Relaxed structures: F-43m AlSb(111)B on F-43m InP(111)A

4 cells of AlSb(111)B on 4 of InP(111)A, with [1-10] along [10-1]; the film is strained by −4.5% and −4.5% in the plane and +2.6% along its normal. The learned potential PET-MAD placed the film on the substrate, for up to three pairs of terminations. DFT then relaxed up to 6 Å on each side of the interface, with the rest of the substrate held and the rest of the film rigid, and the same atoms of each slab alone.

The interface (28 Al, 28 In, 28 P and 28 Sb atoms), relaxed in r2SCAN+rVV10:
112
Lattice="8.3241 0 0 4.162 7.2089 0 0 0 64" pbc="T T F"
P 4.209 2.432 7.486
P 8.28 2.431 7.483
P 6.242 5.951 7.482
In 0.385 0.223 8.583
In 3.786 0.215 8.576
In 2.081 3.165 8.582
In 6.245 3.604 8.558
P 6.245 3.603 11.12
P 10.407 3.626 11.093
P 8.344 7.197 11.092
P 12.468 7.197 11.093
In 6.243 1.217 11.943
In 4.178 4.798 11.943
In 8.311 4.798 11.943
In 2.082 1.201 11.958
P 2.081 1.202 14.499
P 6.243 1.202 14.499
P 4.162 4.806 14.499
P 8.324 4.806 14.499
In 4.162 2.403 15.348
In 8.324 2.403 15.348
In 6.243 6.007 15.348
In 10.405 6.007 15.348
P 4.162 2.403 17.897
P 8.324 2.403 17.897
P 6.243 6.007 17.897
P 10.405 6.007 17.897
In 0 0 18.747
In 4.162 0 18.747
In 2.081 3.604 18.747
In 6.243 3.604 18.747
P 0 0 21.296
P 4.162 0 21.296
P 2.081 3.604 21.296
P 6.243 3.604 21.296
In 2.081 1.202 22.145
In 6.243 1.202 22.145
In 4.162 4.806 22.145
In 8.324 4.806 22.145
P 2.081 1.202 24.694
P 6.243 1.202 24.694
P 4.162 4.806 24.694
P 8.324 4.806 24.694
In 4.161 2.402 25.516
In 8.323 2.394 25.547
In 6.235 6.011 25.548
In 10.411 6.011 25.548
P 4.164 2.406 28.047
P 8.327 2.381 28.102
P 6.224 6.022 28.102
P 10.433 6.024 28.103
In 4.165 0.009 28.901
In 2.089 3.604 28.902
In 6.238 3.603 28.901
In 0.004 0.004 29.063
P 0.01 0.004 31.705
Sb 6.26 3.612 31.698
Sb 10.403 3.614 31.699
Sb 8.333 7.2 31.699
Al 8.33 2.24 32.561
Al 4.168 2.405 32.645
Al 6.107 6.091 32.561
Al 10.558 6.094 32.562
Sb 8.33 2.38 35.221
Sb 6.234 6.011 35.221
Sb 10.433 6.015 35.22
Sb 4.167 2.397 35.286
Al 2.076 1.19 36.244
Al 6.257 1.193 36.245
Al 4.17 4.809 36.244
Al 8.334 4.803 36.193
Sb 2.084 1.192 38.885
Sb 6.247 1.192 38.885
Sb 4.166 4.796 38.885
Sb 8.328 4.796 38.885
Al 2.085 3.595 39.879
Al 6.247 3.595 39.879
Al 4.166 7.199 39.879
Al 8.328 7.199 39.879
Sb 2.084 3.595 42.537
Sb 6.247 3.595 42.537
Sb 4.166 7.199 42.537
Sb 8.328 7.199 42.537
Al 4.166 2.393 43.531
Al 8.328 2.393 43.531
Al 6.247 5.998 43.531
Al 10.409 5.998 43.531
Sb 4.166 2.393 46.189
Sb 8.328 2.393 46.189
Sb 6.247 5.997 46.189
Sb 10.409 5.997 46.189
Al 2.085 1.192 47.183
Al 6.247 1.192 47.183
Al 4.166 4.796 47.183
Al 8.328 4.796 47.183
Sb 2.084 1.192 49.841
Sb 6.247 1.192 49.841
Sb 4.166 4.796 49.841
Sb 8.328 4.796 49.841
Al 2.084 3.594 50.445
Al 4.187 0.005 50.942
Al 8.306 0.005 50.945
Al 6.247 3.568 50.946
Sb 2.081 3.591 52.919
Sb 4.283 0.059 53.733
Sb 8.206 0.06 53.738
Sb 6.243 3.449 53.737
Al 6.244 5.991 53.908
Al 3.804 2.599 54.584
Al 8.68 2.601 54.586
Al 10.408 5.587 54.576
Sb 2.08 3.604 56.533

The strained slab of F-43m AlSb(111)B alone (28 Al and 28 Sb atoms), relaxed in r2SCAN+rVV10:
56
Lattice="8.3241 0 0 4.162 7.2089 0 0 0 38.4" pbc="T T F"
Sb 4.195 0.107 6.633
Sb 6.155 3.537 6.628
Sb 2.208 3.561 6.634
Al 8.347 2.987 7.916
Al 6.772 5.709 7.918
Al 9.914 5.709 7.936
Al 4.176 2.394 7.956
Sb 8.342 2.362 10.506
Sb 6.235 6.013 10.509
Sb 10.459 6.02 10.517
Sb 4.179 2.393 10.579
Al 2.106 1.196 11.531
Al 6.254 1.202 11.534
Al 4.184 4.785 11.533
Al 8.347 4.797 11.5
Sb 2.104 1.186 14.181
Sb 6.266 1.186 14.181
Sb 4.185 4.791 14.181
Sb 8.347 4.791 14.181
Al 2.104 3.589 15.175
Al 6.266 3.589 15.175
Al 4.185 7.194 15.175
Al 8.347 7.194 15.175
Sb 2.104 3.589 17.833
Sb 6.266 3.589 17.833
Sb 4.185 7.194 17.833
Sb 8.347 7.194 17.833
Al 4.186 2.388 18.827
Al 8.348 2.388 18.827
Al 6.266 5.992 18.827
Al 10.428 5.992 18.827
Sb 4.185 2.388 21.485
Sb 8.347 2.388 21.485
Sb 6.266 5.992 21.485
Sb 10.428 5.992 21.485
Al 2.104 1.187 22.48
Al 6.266 1.187 22.48
Al 4.186 4.791 22.48
Al 8.348 4.791 22.48
Sb 2.104 1.186 25.137
Sb 6.266 1.186 25.137
Sb 4.185 4.791 25.137
Sb 8.347 4.791 25.137
Al 2.104 3.588 25.741
Al 0.002 0 26.241
Al 4.207 0 26.238
Al 6.266 3.563 26.242
Sb 2.101 3.586 28.215
Sb 4.303 0.053 29.029
Sb 8.226 0.055 29.035
Sb 6.262 3.443 29.033
Al 6.263 5.986 29.204
Al 3.824 2.593 29.88
Al 8.7 2.596 29.882
Al 10.428 5.582 29.872
Sb 2.099 3.598 31.829

The interface (28 Al, 28 In, 28 P and 28 Sb atoms), relaxed in r2SCAN+rVV10:
112
Lattice="8.3241 0 0 4.162 7.2089 0 0 0 60.48" pbc="T T F"
In 2.091 1.188 6.643
P 10.403 6.006 7.721
P 4.054 2.339 7.938
P 8.445 2.329 7.929
P 6.247 6.134 7.941
In 6.249 3.601 8.454
In 10.407 3.769 8.865
In 8.472 7.128 8.869
In 12.339 7.119 8.865
P 6.243 3.603 11.149
P 2.084 3.61 11.394
P 4.159 7.205 11.393
P 8.328 7.207 11.395
In 2.081 1.202 12.162
In 6.243 1.202 12.162
In 4.162 4.806 12.162
In 8.324 4.806 12.162
P 2.081 1.202 14.711
P 6.243 1.202 14.711
P 4.162 4.806 14.711
P 8.324 4.806 14.711
In 4.162 2.403 15.561
In 8.324 2.403 15.561
In 6.243 6.007 15.561
In 10.405 6.007 15.561
P 4.162 2.403 18.109
P 8.324 2.403 18.109
P 6.243 6.007 18.109
P 10.405 6.007 18.109
In 0 0 18.959
In 4.162 0 18.959
In 2.081 3.604 18.959
In 6.243 3.604 18.959
P 0 0 21.508
P 4.162 0 21.508
P 2.081 3.604 21.508
P 6.243 3.604 21.508
In 2.081 1.202 22.357
In 6.243 1.202 22.357
In 4.162 4.806 22.357
In 8.324 4.806 22.357
P 2.08 1.197 24.899
P 6.247 1.198 24.899
P 4.165 4.805 24.899
P 8.328 4.804 24.93
In 4.163 2.399 25.726
In 8.324 2.39 25.76
In 6.236 6.008 25.761
In 10.417 6.01 25.76
P 8.324 2.298 28.321
P 4.164 2.396 28.27
P 6.159 6.048 28.321
P 10.504 6.057 28.32
In 2.083 3.601 29.117
In 6.241 3.596 29.124
Al 4.172 7.206 29.055
In 8.329 7.201 29.117
Sb 4.166 7.197 31.755
Sb 2.092 3.59 31.92
Sb 6.246 3.592 31.928
Sb 8.329 7.204 31.92
Al 2.053 1.171 32.86
Al 6.281 1.172 32.861
Al 4.168 4.832 32.861
Al 8.334 4.797 32.885
Sb 2.086 1.187 35.517
Sb 6.26 1.188 35.518
Sb 4.173 4.801 35.518
Sb 8.335 4.795 35.534
Al 4.174 2.392 36.515
Al 8.336 2.392 36.515
Al 6.255 5.997 36.515
Al 10.417 5.997 36.515
Sb 4.174 2.393 39.173
Sb 8.336 2.393 39.173
Sb 6.255 5.997 39.173
Sb 10.417 5.997 39.173
Al 2.093 3.594 40.168
Al 6.255 3.594 40.168
Al 4.174 7.198 40.168
Al 8.336 7.198 40.168
Sb 2.093 3.594 42.825
Sb 6.255 3.594 42.825
Sb 4.174 7.199 42.825
Sb 8.336 7.199 42.825
Al 2.093 1.191 43.82
Al 6.255 1.191 43.82
Al 4.174 4.795 43.82
Al 8.336 4.795 43.82
Sb 2.093 1.191 46.478
Sb 6.255 1.191 46.478
Sb 4.174 4.796 46.478
Sb 8.336 4.796 46.478
Al 4.174 2.392 47.472
Al 8.336 2.392 47.472
Al 6.255 5.997 47.472
Al 10.417 5.997 47.472
Sb 4.201 2.387 50.104
Sb 8.316 2.39 50.105
Sb 10.418 6.033 50.104
Sb 6.254 6.005 50.156
Al 2.097 3.602 51.01
Al 0.006 0.002 51.175
Al 6.255 3.596 51.18
Al 8.342 7.207 51.176
Sb 2.083 3.584 53.701
Al 2.089 0.988 53.787
Al 4.335 4.882 53.79
Al 8.151 4.88 53.785
Sb 4.504 0.167 53.853
Sb 8.001 0.175 53.851
Sb 6.242 3.191 53.855

The strained slab of F-43m AlSb(111)B alone (28 Al and 28 Sb atoms), relaxed in r2SCAN+rVV10:
56
Lattice="8.3241 0 0 4.162 7.2089 0 0 0 38.4" pbc="T T F"
Al 6.232 1.178 7.588
Sb 2.079 3.581 8.295
Sb 6.245 3.551 8.829
Sb 12.46 7.206 8.82
Sb 4.209 0.006 8.883
Al 2.081 1.394 9.684
Al 3.974 4.678 9.68
Al 8.511 4.679 9.684
Al 6.278 1.197 10.163
Sb 2.081 1.179 12.394
Sb 4.163 4.783 12.391
Sb 8.325 4.783 12.393
Sb 6.246 1.18 12.685
Al 4.165 2.381 13.457
Al 8.327 2.381 13.457
Al 6.246 5.986 13.457
Al 10.408 5.986 13.457
Sb 4.164 2.381 16.115
Sb 8.326 2.381 16.115
Sb 6.245 5.986 16.115
Sb 10.408 5.986 16.115
Al 2.084 3.583 17.109
Al 6.246 3.583 17.109
Al 4.165 7.187 17.109
Al 8.327 7.187 17.109
Sb 2.083 3.583 19.767
Sb 6.245 3.583 19.767
Sb 4.164 7.187 19.767
Sb 8.326 7.187 19.767
Al 2.084 1.18 20.761
Al 6.246 1.18 20.761
Al 4.165 4.784 20.761
Al 8.327 4.784 20.761
Sb 2.083 1.18 23.419
Sb 6.245 1.18 23.419
Sb 4.164 4.785 23.419
Sb 8.326 4.785 23.419
Al 4.165 2.381 24.413
Al 8.327 2.381 24.413
Al 6.246 5.986 24.413
Al 10.408 5.986 24.413
Sb 4.191 2.376 27.045
Sb 8.306 2.379 27.046
Sb 10.409 6.022 27.045
Sb 6.244 5.994 27.098
Al 2.088 3.591 27.952
Al 6.246 3.585 28.122
Al 4.159 7.2 28.117
Al 8.333 7.196 28.117
Sb 2.073 3.573 30.643
Al 2.08 0.976 30.729
Al 4.325 4.87 30.731
Al 8.142 4.868 30.727
Sb 4.495 0.156 30.795
Sb 7.991 0.164 30.792
Sb 6.233 3.18 30.797

The interface (28 Al, 28 In, 28 P and 28 Sb atoms), relaxed in r2SCAN+rVV10:
112
Lattice="8.3241 0 0 4.162 7.2089 0 0 0 60.48" pbc="T T F"
P 4.209 2.432 6.661
P 8.28 2.431 6.658
P 6.242 5.951 6.658
In 6.245 3.604 7.734
In 0.385 0.223 7.759
In 3.786 0.215 7.751
In 2.081 3.165 7.758
P 6.245 3.603 10.295
P 10.407 3.626 10.268
P 8.344 7.197 10.267
P 12.468 7.197 10.269
In 2.082 1.201 11.134
In 6.243 1.217 11.119
In 4.178 4.798 11.118
In 8.311 4.798 11.118
P 2.081 1.202 13.674
P 6.243 1.202 13.674
P 4.162 4.806 13.674
P 8.324 4.806 13.674
In 4.162 2.403 14.524
In 8.324 2.403 14.524
In 6.243 6.007 14.524
In 10.405 6.007 14.524
P 4.162 2.403 17.073
P 8.324 2.403 17.073
P 6.243 6.007 17.073
P 10.405 6.007 17.073
In 0 0 17.922
In 4.162 0 17.922
In 2.081 3.604 17.922
In 6.243 3.604 17.922
P 0 0 20.471
P 4.162 0 20.471
P 2.081 3.604 20.471
P 6.243 3.604 20.471
In 2.081 1.202 21.321
In 6.243 1.202 21.321
In 4.162 4.806 21.321
In 8.324 4.806 21.321
P 2.081 1.202 23.869
P 6.243 1.202 23.869
P 4.162 4.806 23.869
P 8.324 4.806 23.869
In 6.242 5.995 24.568
In 4.165 2.414 24.72
In 8.316 2.417 24.813
In 10.398 5.996 24.754
P 6.396 6.146 27.013
P 4.245 2.52 27.284
P 10.426 5.965 27.333
P 8.23 2.461 27.475
In 4.253 7.165 27.976
In 4.269 0.13 28.118
In 2.104 3.52 28.207
In 6.153 3.908 28.263
P 5.123 5.799 29.961
Al 7.172 6.922 30.322
Sb 2.262 2.22 31.39
Sb 6.379 2.283 31.496
Sb 8.501 5.797 32.249
Sb 4.402 5.879 32.334
Al 8.446 1.28 32.775
Al 4.423 1.159 32.861
Al 10.619 4.454 32.852
Al 6.455 4.415 33.06
Sb 4.305 1.087 35.534
Sb 8.478 1.084 35.489
Sb 10.557 4.64 35.526
Sb 6.39 4.641 35.659
Al 4.31 3.462 36.552
Al 8.472 3.462 36.552
Al 6.391 7.066 36.552
Al 10.553 7.066 36.552
Sb 4.31 3.462 39.209
Sb 8.472 3.462 39.209
Sb 6.391 7.066 39.209
Sb 10.553 7.066 39.209
Al 2.229 2.261 40.204
Al 6.391 2.261 40.204
Al 4.31 5.865 40.204
Al 8.472 5.865 40.204
Sb 2.229 2.26 42.862
Sb 6.391 2.26 42.862
Sb 4.31 5.865 42.862
Sb 8.472 5.865 42.862
Al 4.31 1.059 43.856
Al 8.472 1.059 43.856
Al 6.391 4.664 43.856
Al 10.553 4.664 43.856
Sb 4.31 1.059 46.514
Sb 8.472 1.059 46.514
Sb 6.391 4.663 46.514
Sb 10.553 4.663 46.514
Al 4.31 3.462 47.508
Al 8.472 3.462 47.508
Al 6.391 7.066 47.508
Al 10.553 7.066 47.508
Sb 4.337 3.468 50.14
Sb 8.452 3.464 50.141
Sb 6.392 7.03 50.14
Sb 10.552 7.059 50.192
Al 2.233 2.252 51.047
Al 6.392 2.259 51.217
Al 4.317 5.856 51.212
Al 8.467 5.852 51.211
Sb 2.219 2.27 53.737
Al 4.471 0.973 53.826
Al 8.287 0.975 53.821
Al 10.55 4.867 53.823
Sb 6.379 2.663 53.891
Sb 4.64 5.688 53.89
Sb 8.137 5.68 53.887
